Relaxed structures from a DFT study of the Ga vacancy at the Ga core of the 90° Shockley partial in GaAs (F-43m)

They can include metastable forms and reference structures, such as a clean host or a free molecule. Learned potentials proposed many of the starting structures, and made any amorphous part.

The defect in the dipole's cell (As288Ga287, charge -1), relaxed in r2SCAN:
575
Lattice="19.6274 -19.6999 0.0151 21.968 19.6999 -0.0305 0 0 16.0337" pbc="T T T"
Ga 18.007 -12.715 0.006
As 10.981 -10.27 0.015
As 17.973 -10.253 0.008
Ga 20.293 -9.434 0.009
As 20.324 -6.975 0.013
As 27.207 -6.966 0.013
Ga 29.515 -6.175 0.028
Ga 8.655 -6.078 0.013
Ga 15.685 -6.139 0.001
Ga 22.644 -6.147 0.014
As 22.76 -3.689 0.017
As 29.565 -3.726 0.023
As 8.639 -3.591 0.017
Ga 3.875 -2.861 0.002
Ga 18.146 -2.875 0.004
Ga 25.09 -2.857 0.022
Ga 10.994 -2.699 0.009
Ga 20.78 0.413 0.009
Ga 13.713 0.546 -0.002
Ga 8.248 0.55 0.003
As 21.101 2.862 0.007
As 7.7 2.953 -0.003
Ga 16.526 3.691 0.012
Ga 23.451 3.698 0.013
As 16.658 6.142 0.01
As 30.597 6.096 0.009
As 23.571 6.159 0.006
Ga 32.939 6.937 -0.011
Ga 12.14 7.036 -0.003
Ga 18.965 6.966 0.005
Ga 25.911 6.972 0.009
As 19.014 9.421 -0.001
As 25.959 9.443 -0.002
As 12.139 9.456 0.009
Ga 14.448 10.208 0.012
Ga 21.317 10.259 -0.006
Ga 28.291 10.271 0.003
As 14.429 12.632 0.028
As 21.301 12.719 -0.019
As 28.296 12.751 -0.011
Ga 23.607 13.55 -0.02
Ga 30.589 3.608 0.051
Ga 31.888 -3.017 0.151
As 32.455 -0.628 0.559
As 34.727 -0.62 1.727
As 12.258 -3.646 1.938
Ga 39.335 0.426 1.936
As 22.046 19.28 1.926
As 17.009 -16.822 1.992
Ga 19.313 -15.989 1.996
As 19.188 -13.534 2.004
As 26.058 -13.479 1.995
Ga 14.475 -12.753 2.008
Ga 21.493 -12.712 2.003
As 14.468 -10.268 2.005
As 21.451 -10.256 2.009
As 28.307 -10.217 2.007
Ga 30.613 -9.457 2.02
Ga 9.815 -9.418 2.024
Ga 16.801 -9.436 2.013
Ga 23.754 -9.423 2.008
As 16.833 -6.964 2.017
As 23.78 -6.97 2.015
As 30.604 -7.038 2.03
As 9.833 -6.924 2.017
Ga 19.173 -6.151 2.017
Ga 12.183 -6.116 1.979
Ga 26.085 -6.136 2.018
As 5.087 -3.654 2.016
As 19.283 -3.69 2.019
As 26.193 -3.685 2.026
Ga 35.138 -3.03 1.968
Ga 21.63 -2.861 2.018
Ga 7.417 -2.778 2.03
Ga 14.639 -2.844 1.996
As 14.932 -0.386 1.963
As 21.929 -0.412 2.002
As 28.837 -0.437 2.031
Ga 4.778 0.445 2.008
Ga 17.308 0.417 1.982
Ga 24.323 0.413 1.991
Ga 11.043 0.628 1.997
As 4.278 2.878 1.99
As 17.648 2.859 2.005
As 24.618 2.865 2.004
As 10.871 3.04 2
Ga 27.01 3.646 2.024
Ga 34.159 3.562 1.986
Ga 19.976 3.689 2.006
Ga 6.516 3.789 1.973
Ga 13.181 3.783 2.028
As 20.105 6.146 2.006
As 27.08 6.124 2.004
As 34.11 6.065 1.983
As 13.245 6.216 2.015
Ga 29.433 6.921 2.03
Ga 15.552 6.974 2.018
Ga 22.423 6.981 2.006
Ga 8.705 7.059 1.969
As 15.578 9.412 2.022
As 22.474 9.443 1.998
As 29.461 9.414 2.005
Ga 17.869 10.238 2.002
Ga 24.794 10.272 1.997
As 17.844 12.688 1.991
As 24.787 12.739 1.987
Ga 20.131 13.526 1.983
Ga 27.11 13.577 1.991
As 20.038 15.98 1.963
Ga 22.321 16.819 1.959
Ga 32.915 -6.325 2.066
As 32.913 -3.924 2.133
Ga 28.517 -2.886 2.05
As 7.227 -0.301 2.102
As 31.721 2.79 2.086
Ga 31.177 0.39 2.332
Ga 35.74 0.394 3.845
As 3.519 -0.415 3.947
As 38.147 -0.427 3.891
As 20.463 -16.826 4.002
Ga 22.748 -15.988 4.01
As 15.685 -13.552 4.008
As 22.633 -13.538 4.012
Ga 18.007 -12.723 4.01
Ga 24.916 -12.695 4.015
As 10.982 -10.287 4.021
As 17.975 -10.26 4.014
As 24.876 -10.251 4.018
Ga 13.308 -9.424 4.014
Ga 20.295 -9.437 4.015
Ga 27.165 -9.424 4.014
As 20.326 -6.978 4.018
As 27.171 -6.994 4.025
As 13.33 -6.939 4.011
Ga 29.471 -6.224 4.03
Ga 15.674 -6.122 4.023
Ga 22.645 -6.146 4.02
Ga 8.673 -6.045 4.026
As 36.259 -3.762 4.005
As 22.757 -3.691 4.02
As 15.762 -3.648 4.036
As 8.689 -3.535 4.03
Ga 3.819 -2.875 3.997
Ga 11.154 -2.861 3.978
Ga 18.134 -2.858 4.022
Ga 25.083 -2.855 4.033
As 11.773 -0.456 3.978
As 18.381 -0.406 4.031
As 25.379 -0.412 4.026
Ga 1.183 0.422 3.953
Ga 20.763 0.413 4.004
As 28.143 2.811 4.049
As 35.426 2.841 3.975
As 14.27 2.89 4.008
As 21.109 2.86 4.005
As 7.559 3.027 4.013
Ga 16.572 3.695 4.023
Ga 23.46 3.687 4.008
Ga 37.762 3.684 3.964
Ga 9.806 3.907 4.027
As 16.671 6.144 4.02
As 23.578 6.152 4.003
As 9.829 6.313 3.987
Ga 32.936 6.917 3.998
Ga 12.136 7.043 4.016
Ga 18.975 6.964 4.012
Ga 25.916 6.971 4.004
As 19.013 9.416 4.003
As 25.964 9.444 3.996
As 12.134 9.467 4.015
Ga 14.446 10.212 4.035
Ga 21.313 10.251 4.001
Ga 28.298 10.275 4.002
As 21.287 12.708 3.988
As 28.309 12.763 3.993
Ga 16.698 13.492 4
Ga 23.589 13.533 3.984
As 23.489 15.99 3.969
Ga 18.876 16.819 3.959
As 29.519 -3.815 4.052
Ga 31.805 -3.012 4.108
Ga 27.761 0.345 4.114
Ga 14.054 0.439 4.081
Ga 30.565 3.575 4.109
As 30.594 6.072 4.055
As 14.431 12.634 4.059
Ga 8.112 0.65 4.27
As 31.43 -0.679 4.441
Ga 10.267 0.65 5.47
As 34.881 -0.473 5.926
Ga 39.298 0.413 5.916
As 22.039 19.288 5.94
As 16.98 -16.832 6.006
Ga 19.29 -16.002 6.012
As 19.175 -13.544 6.018
As 26.043 -13.485 6.036
Ga 14.506 -12.728 6.018
Ga 21.481 -12.719 6.022
As 14.485 -10.256 6.018
As 21.441 -10.262 6.023
As 28.305 -10.209 6.023
Ga 9.813 -9.431 6.024
Ga 16.812 -9.431 6.019
Ga 23.743 -9.427 6.025
Ga 30.613 -9.442 6.032
As 16.841 -6.964 6.021
As 23.767 -6.976 6.029
As 30.609 -7.018 6.036
As 9.827 -6.939 6.026
Ga 19.176 -6.152 6.021
Ga 12.172 -6.101 6.033
Ga 26.071 -6.143 6.031
As 5.007 -3.717 6.002
As 19.282 -3.693 6.022
As 26.169 -3.703 6.04
Ga 21.621 -2.866 6.019
Ga 35.105 -2.933 6
Ga 7.306 -2.835 6.004
Ga 28.456 -2.816 6.019
As 6.752 -0.419 6.007
As 21.868 -0.413 6.016
Ga 4.484 0.415 6.014
Ga 24.217 0.419 6.008
As 4.231 2.876 6.01
As 17.673 2.855 6.027
As 24.586 2.866 6.021
As 10.926 2.971 5.952
Ga 19.992 3.68 6.016
Ga 26.967 3.678 6.027
Ga 34.218 3.651 6.019
Ga 6.477 3.777 6.034
Ga 13.215 3.751 6.016
As 20.111 6.14 6.014
As 27.059 6.145 6.016
As 34.153 6.121 6
As 13.251 6.191 6.006
Ga 29.412 6.939 6.034
Ga 15.554 6.973 6.027
Ga 22.427 6.966 6.009
Ga 8.692 7.065 6.003
As 15.579 9.411 6.036
As 22.467 9.426 6.003
As 29.452 9.421 6.013
Ga 17.874 10.23 6.008
Ga 24.783 10.244 6
As 17.85 12.674 5.996
As 24.756 12.705 5.989
Ga 20.129 13.531 5.99
Ga 27.07 13.526 5.988
As 20.032 15.989 5.972
Ga 22.314 16.825 5.972
Ga 32.91 -6.258 6.074
As 32.886 -3.838 6.118
As 12.226 -3.617 6.053
Ga 14.624 -2.8 6.066
As 28.958 -0.451 6.069
Ga 17.28 0.413 6.086
As 31.893 2.774 6.111
As 14.899 -0.345 6.215
Ga 32.581 0.374 6.257
As 10.115 -0.422 7.653
Ga 10.807 -2.799 7.937
Ga 27.619 0.357 7.896
Ga 35.983 0.382 7.893
As 20.454 -16.83 8.025
Ga 22.74 -15.994 8.033
As 15.688 -13.546 8.026
As 22.636 -13.538 8.031
Ga 18.007 -12.721 8.026
Ga 24.918 -12.681 8.041
As 10.976 -10.289 8.031
As 17.971 -10.26 8.026
As 24.886 -10.235 8.034
Ga 13.304 -9.438 8.026
Ga 20.289 -9.439 8.028
Ga 27.182 -9.405 8.031
As 13.341 -6.957 8.024
As 20.313 -6.982 8.029
As 27.201 -6.965 8.032
Ga 8.593 -6.154 8.024
Ga 22.628 -6.153 8.029
Ga 29.507 -6.168 8.037
Ga 15.685 -6.142 8.032
As 36.256 -3.786 7.989
As 8.506 -3.696 8.013
As 15.788 -3.678 8.043
As 22.726 -3.7 8.032
As 29.548 -3.726 8.025
Ga 3.821 -2.881 8.015
Ga 18.149 -2.874 8.036
Ga 25.039 -2.859 8.022
As 25.265 -0.415 8.039
As 38.292 -0.436 7.971
Ga 1.153 0.414 8.024
Ga 7.85 0.379 8.01
Ga 20.763 0.412 8.037
As 28.108 2.812 8.023
As 35.457 2.813 8.005
As 7.633 2.866 7.98
As 21.1 2.858 8.032
As 14.335 2.99 8.027
Ga 16.616 3.746 8.027
Ga 23.445 3.688 8.027
Ga 37.766 3.696 7.997
Ga 9.854 3.815 7.962
As 23.565 6.147 8.021
As 30.583 6.056 8.027
As 9.832 6.242 7.982
As 16.7 6.181 8.028
Ga 32.923 6.916 8.002
Ga 12.13 7.018 8.002
Ga 18.995 6.986 8.019
Ga 25.9 6.96 8.023
As 12.133 9.443 8.006
As 19.024 9.434 8.015
As 25.939 9.422 8.012
Ga 14.436 10.225 8.038
Ga 28.269 10.232 8.017
Ga 21.322 10.258 8.007
As 21.29 12.714 7.996
As 28.246 12.698 7.999
Ga 16.702 13.476 7.997
Ga 23.591 13.534 7.994
As 23.489 15.99 7.98
Ga 18.88 16.799 7.987
As 3.495 -0.423 8.071
As 18.419 -0.425 8.07
Ga 30.532 3.551 8.066
As 14.416 12.659 8.066
Ga 31.858 -3.001 8.171
Ga 13.77 0.619 8.267
As 32.383 -0.612 8.603
Ga 11.517 0.626 9.298
As 34.698 -0.602 9.726
As 12.184 -3.536 9.933
As 10.963 2.978 9.927
As 17.007 -16.825 10.022
Ga 19.308 -15.991 10.031
As 19.184 -13.537 10.03
As 26.073 -13.534 10.024
Ga 14.465 -12.768 10.029
Ga 21.487 -12.715 10.033
As 14.463 -10.283 10.031
As 21.445 -10.26 10.031
As 28.312 -10.245 10.024
Ga 16.796 -9.451 10.031
Ga 30.617 -9.477 10.023
Ga 9.813 -9.425 10.035
Ga 23.746 -9.426 10.036
As 30.609 -7.057 10.024
As 16.832 -6.982 10.038
As 23.766 -6.975 10.032
As 9.827 -6.933 10.021
Ga 19.166 -6.165 10.037
Ga 26.071 -6.149 10.031
Ga 12.158 -6.039 9.988
As 5.026 -3.699 10.023
As 19.274 -3.706 10.046
As 26.149 -3.7 10.025
Ga 35.112 -3.01 9.994
Ga 7.34 -2.852 10.044
Ga 21.609 -2.87 10.039
Ga 28.461 -2.904 10.026
Ga 14.612 -2.797 10.02
As 28.675 -0.448 9.956
Ga 24.182 0.43 10.033
Ga 39.348 0.426 9.99
As 4.286 2.871 10.015
As 17.658 2.856 10.043
As 24.587 2.869 10.037
Ga 34.144 3.543 10.004
Ga 6.56 3.714 9.992
Ga 19.976 3.683 10.04
Ga 26.978 3.668 10.03
Ga 13.195 3.862 9.981
As 34.094 6.05 10.001
As 20.107 6.141 10.027
As 27.064 6.137 10.031
As 13.263 6.274 10.021
Ga 29.425 6.912 10.039
Ga 8.717 7.023 10.001
Ga 15.57 7 10.027
Ga 22.421 6.973 10.025
As 15.589 9.431 10.035
As 22.467 9.433 10.015
As 29.457 9.404 10.02
Ga 17.88 10.248 10.021
Ga 24.782 10.255 10.014
As 17.851 12.693 10.011
As 24.763 12.717 10.003
Ga 20.137 13.525 10.005
Ga 27.08 13.539 10.004
As 20.044 15.978 9.99
Ga 22.324 16.815 9.992
As 22.048 19.276 10.011
Ga 32.899 -6.28 10.11
As 7.047 -0.396 10.148
As 21.849 -0.417 10.057
Ga 4.669 0.426 10.07
Ga 17.321 0.41 10.098
As 31.684 2.745 10.116
As 32.86 -3.855 10.199
As 14.968 -0.365 10.155
Ga 30.962 0.365 10.345
As 11.07 -0.199 11.633
Ga 35.736 0.399 11.838
Ga 11.021 -2.667 11.937
As 38.136 -0.429 11.917
As 20.484 -16.826 12.031
Ga 22.775 -15.997 12.033
As 15.682 -13.554 12.028
As 22.643 -13.546 12.035
Ga 18.003 -12.725 12.03
Ga 24.934 -12.723 12.03
As 10.976 -10.283 12.038
As 17.972 -10.265 12.033
As 24.877 -10.275 12.033
Ga 27.167 -9.457 12.029
Ga 13.295 -9.405 12.022
Ga 20.291 -9.443 12.034
As 20.322 -6.986 12.037
As 27.158 -7.028 12.032
As 13.314 -6.911 12.007
Ga 29.47 -6.314 12.03
Ga 22.637 -6.152 12.036
Ga 8.66 -6.077 12.027
Ga 15.669 -6.131 12.035
As 29.449 -3.906 12.014
As 36.258 -3.756 12.014
As 15.749 -3.667 12.036
As 22.742 -3.698 12.038
As 8.656 -3.59 12.015
Ga 3.843 -2.885 12.035
Ga 18.124 -2.873 12.047
Ga 25.061 -2.867 12.031
As 25.297 -0.415 12.03
Ga 1.22 0.424 12.032
Ga 27.622 0.385 11.961
Ga 8.457 0.542 11.995
As 35.428 2.842 11.988
As 7.736 2.92 11.983
As 14.181 2.942 12.017
As 21.099 2.863 12.047
Ga 16.514 3.68 12.027
Ga 23.445 3.7 12.038
Ga 37.763 3.686 11.983
As 16.66 6.135 12.03
As 9.872 6.235 11.989
As 23.57 6.16 12.032
Ga 32.932 6.919 12.015
Ga 18.965 6.956 12.026
Ga 25.907 6.979 12.029
Ga 12.14 7.062 12.028
As 19.015 9.411 12.021
As 25.957 9.447 12.02
As 12.135 9.48 12.029
Ga 14.45 10.212 12.046
Ga 21.315 10.248 12.02
Ga 28.291 10.269 12.016
As 21.295 12.706 12.01
As 28.297 12.75 12.004
Ga 16.704 13.496 12.018
Ga 23.597 13.532 12.009
As 23.507 15.99 11.998
Ga 18.879 16.819 11.98
As 3.57 -0.423 12.066
As 18.42 -0.424 12.098
Ga 20.768 0.416 12.078
Ga 13.613 0.528 12.057
As 28.122 2.819 12.053
Ga 30.557 3.583 12.121
Ga 9.988 3.802 12.055
As 30.586 6.077 12.072
As 14.438 12.636 12.07
Ga 31.669 -3.039 12.204
As 31.135 -0.637 12.686
As 28.87 -0.608 13.812
As 34.822 -0.474 13.887
Ga 39.294 0.419 13.936
As 16.988 -16.827 14.021
Ga 19.301 -15.999 14.027
As 19.176 -13.543 14.035
As 26.093 -13.529 14.027
Ga 14.507 -12.716 14.031
Ga 21.483 -12.723 14.035
As 21.44 -10.267 14.039
As 14.482 -10.245 14.022
As 28.319 -10.237 14.033
Ga 9.816 -9.416 14.044
Ga 16.812 -9.43 14.034
Ga 23.743 -9.438 14.033
As 16.843 -6.968 14.032
As 23.76 -6.988 14.04
As 9.83 -6.922 14.037
Ga 19.179 -6.157 14.039
Ga 26.066 -6.181 14.04
Ga 12.157 -6.041 14.013
As 5.084 -3.672 14.032
As 19.291 -3.701 14.039
As 26.128 -3.738 14.043
As 12.168 -3.546 13.998
Ga 28.437 -3.01 14.011
Ga 21.633 -2.867 14.046
Ga 35.094 -2.935 13.998
Ga 7.419 -2.828 14.028
Ga 14.568 -2.835 14.035
As 7.237 -0.355 13.995
As 14.783 -0.372 14.041
Ga 4.787 0.437 14.015
As 10.936 2.716 13.989
As 4.321 2.873 14.01
As 17.619 2.857 14.039
As 24.59 2.877 14.043
Ga 6.592 3.717 13.995
Ga 19.959 3.684 14.043
Ga 26.963 3.683 14.034
Ga 34.235 3.666 14.031
Ga 13.057 3.805 14.003
As 20.097 6.143 14.036
As 34.155 6.134 14.016
As 13.247 6.229 14.027
As 27.064 6.15 14.035
Ga 8.739 7.029 13.998
Ga 15.551 6.97 14.034
Ga 22.418 6.976 14.034
As 15.587 9.405 14.044
As 22.472 9.437 14.026
As 29.454 9.437 14.029
Ga 17.877 10.23 14.023
Ga 24.792 10.265 14.025
As 17.859 12.675 14.01
As 24.785 12.73 14.014
Ga 20.138 13.532 14.008
Ga 27.109 13.56 14.011
As 20.046 15.99 13.987
Ga 22.33 16.825 13.995
As 22.038 19.284 13.975
Ga 30.62 -9.455 14.056
As 30.609 -7.032 14.058
Ga 32.912 -6.281 14.081
As 32.88 -3.854 14.128
As 21.919 -0.417 14.059
Ga 17.22 0.422 14.056
Ga 24.261 0.43 14.056
As 31.906 2.805 14.124
Ga 29.414 6.957 14.051
Ga 32.56 0.408 14.352
As 10.948 -0.221 15.821
Ga 35.938 0.368 15.886
Ga 9.953 3.835 15.88
As 20.486 -16.824 16.024
Ga 22.779 -15.997 16.024
As 15.688 -13.541 16.036
As 22.651 -13.54 16.032
Ga 24.935 -12.686 16.015
As 24.894 -10.238 16.032
Ga 13.31 -9.422 16.027
Ga 27.19 -9.408 16.033
As 13.338 -6.942 16.004
As 36.26 -3.787 15.982
As 15.78 -3.674 16.02
As 3.639 -0.396 16.024
As 18.417 -0.423 16.025
As 25.479 -0.416 15.992
As 38.256 -0.438 15.962
Ga 1.235 0.425 16.002
Ga 27.896 0.402 16.001
As 28.175 2.849 16.012
As 35.456 2.812 16.015
As 14.183 2.958 16.013
Ga 37.766 3.697 16.006
As 9.855 6.255 16.017
Ga 16.705 13.474 16.006
As 23.528 16.01 15.999
Ga 18.88 16.8 15.988
